Relaxed structures from a DFT study of the aqueous cleavage of the B-N bond of B(OH)2-NHBH2 (a cluster model of boron nitride) by HF with H3O⁺; 3 further explicit waters, its parts already together

They can include metastable forms and fragments. Learned potentials proposed many of the starting structures.

The reactants' complex (2 B, 1 F, 15 H, 1 N and 6 O atoms, charge +1, singlet), relaxed in B3LYP-D4 in a continuum of water:
25
pbc="F F F"
B 0.212 3.441 2.716
N 1.048 2.699 1.863
B 0.704 1.524 1.098
O -0.559 0.978 1.128
O 1.607 0.874 0.296
F 0.56 -0.904 -3.359
O -0.099 -3.112 0.08
O -1.712 -1.052 -0.061
O -1.956 -0.495 -2.509
O 1.598 -1.388 -1.266
H -0.939 3.103 2.865
H 0.646 4.407 3.294
H 2.012 3.017 1.765
H -1.184 1.452 1.701
H 2.495 1.261 0.276
H 1.022 -1.116 -2.441
H -1.125 -1.87 0.024
H 0.155 -3.393 0.975
H -0.405 -3.916 -0.371
H -1.075 -0.651 -2.927
H -1.236 -0.281 0.38
H -1.823 -0.834 -1.077
H -2.572 -1.093 -2.962
H 1.063 -2.068 -0.794
H 1.564 -0.584 -0.694

The products' complex (2 B, 1 F, 15 H, 1 N and 6 O atoms, charge +1, singlet), relaxed in B3LYP-D4 in a continuum of water:
25
pbc="F F F"
B 0.632 -0.953 -2.416
N 0.02 -1.696 -1.417
B 2.314 -0.857 0.659
O 2.336 0.413 0.225
O 1.449 -1.33 1.611
F 3.232 -1.709 0.148
O -1.486 1.748 -1.074
O -0.701 0.071 2.209
O 0.295 2.08 0.961
O -2.375 -0.405 0.372
H 1.583 -1.409 -3.007
H 0.212 0.148 -2.694
H -0.781 -1.373 -0.879
H -1.438 -0.183 1.518
H 1.544 -2.273 1.82
H 0.064 -0.563 2.067
H 0.331 -2.627 -1.153
H 1.627 1.018 0.554
H -1.018 1.38 -1.845
H -0.338 0.96 1.86
H -0.329 2.14 0.194
H -2.052 2.453 -1.427
H 0.426 2.98 1.299
H -3.315 -0.403 0.612
H -2.231 0.39 -0.198

An intermediate (2 B, 1 F, 15 H, 1 N and 6 O atoms, charge +1, singlet), relaxed in B3LYP-D4 in a continuum of water:
25
pbc="F F F"
B -1.539 -2.095 1.71
N -0.811 -2.019 0.525
B -0.674 -0.914 -0.467
O -1.132 0.397 0.113
O 0.786 -0.803 -0.884
F -1.387 -1.087 -1.666
O 1.172 0.969 -2.8
O 0.134 1.061 2.315
O 2.274 -0.216 1.097
O -0.867 2.323 -1.517
H -2.165 -1.14 2.108
H -1.544 -3.125 2.346
H -0.315 -2.865 0.245
H -0.687 0.668 0.977
H 1.429 -0.601 -0.101
H -0.167 1.965 -2.111
H 0.964 -0.147 -1.628
H 2.05 1.386 -2.809
H 1.036 0.632 -3.701
H -0.258 0.693 3.124
H 0.222 2.015 2.478
H -1.073 1.196 -0.545
H 2.579 -0.993 1.591
H 1.616 0.228 1.68
H -1.643 2.47 -2.081

An intermediate (2 B, 1 F, 15 H, 1 N and 6 O atoms, charge +1, singlet), relaxed in B3LYP-D4 in a continuum of water:
25
pbc="F F F"
B -1.106 -3.016 0.805
N -0.754 -2.501 -0.436
B -0.883 -1.101 -0.957
O -1.683 -0.229 -0.119
O 0.57 -0.51 -1.083
F -1.347 -1.041 -2.291
O 0.596 1.994 -2.072
O 0.65 2.08 2.036
O 1.734 -0.353 1.28
O -0.962 2.187 0.068
H -1.611 -2.294 1.641
H -0.918 -4.182 1.068
H -0.321 -3.145 -1.099
H -1.86 -0.622 0.75
H 1.049 -0.456 -0.199
H -0.398 2.289 -0.754
H 0.613 0.393 -1.507
H 1.456 2.447 -2.079
H 0.212 2.141 -2.952
H 1.322 2.78 2.052
H 1.138 1.243 1.849
H -1.306 1.204 0.017
H 2.702 -0.442 1.268
H 1.418 -1.079 1.844
H -0.309 2.213 0.871

An intermediate (2 B, 1 F, 15 H, 1 N and 6 O atoms, charge +1, singlet), relaxed in B3LYP-D4 in a continuum of water:
25
pbc="F F F"
B 0.266 -2.085 2.423
N -0.242 -1.089 1.6
B 0.315 -0.495 0.329
O 1.699 -0.902 0.069
O 0.259 0.998 0.315
F -0.514 -0.874 -0.806
O -2.059 1.916 0.438
O 1.208 1.909 -2.119
O -3.148 -0.124 -0.575
O 2.561 -0.23 -2.139
H -0.353 -2.454 3.398
H 1.337 -2.599 2.171
H -1.153 -0.707 1.855
H 1.897 -1.799 0.379
H 0.821 1.379 1.009
H -3.668 -0.665 0.041
H -1.054 1.569 0.434
H -2.327 2.072 1.361
H 0.77 1.7 -1.257
H 2.057 0.674 -2.246
H 0.495 1.933 -2.776
H -2.615 1.113 0.07
H -2.305 -0.609 -0.705
H 2.239 -0.589 -1.17
H 3.515 -0.04 -2.101

An intermediate (2 B, 1 F, 15 H, 1 N and 6 O atoms, charge +1, singlet), relaxed in B3LYP-D4 in a continuum of water:
25
pbc="F F F"
B 0.317 -0.69 -1.486
N -0.964 -0.202 -0.948
B -1.142 -0.259 0.726
O -1.241 -1.575 1.181
O 0 0.502 1.323
F -2.31 0.471 0.964
O -1.267 2.605 -1.728
O 0.335 2.867 0.46
O 2.19 -0.784 1.419
O 1.027 -3.181 0.831
H 1.217 0.096 -1.591
H 0.421 -1.849 -1.773
H -1.127 0.79 -1.211
H -0.451 -2.142 1.053
H 0.91 0.012 1.368
H -0.897 2.847 -2.592
H -2.149 3.01 -1.706
H 0.14 1.476 1.003
H -1.758 -0.76 -1.282
H -0.251 2.905 -0.337
H -0.002 3.544 1.068
H 1.905 -1.7 1.178
H 2.802 -0.507 0.719
H 1.163 -3.935 1.427
H 1.133 -3.538 -0.066
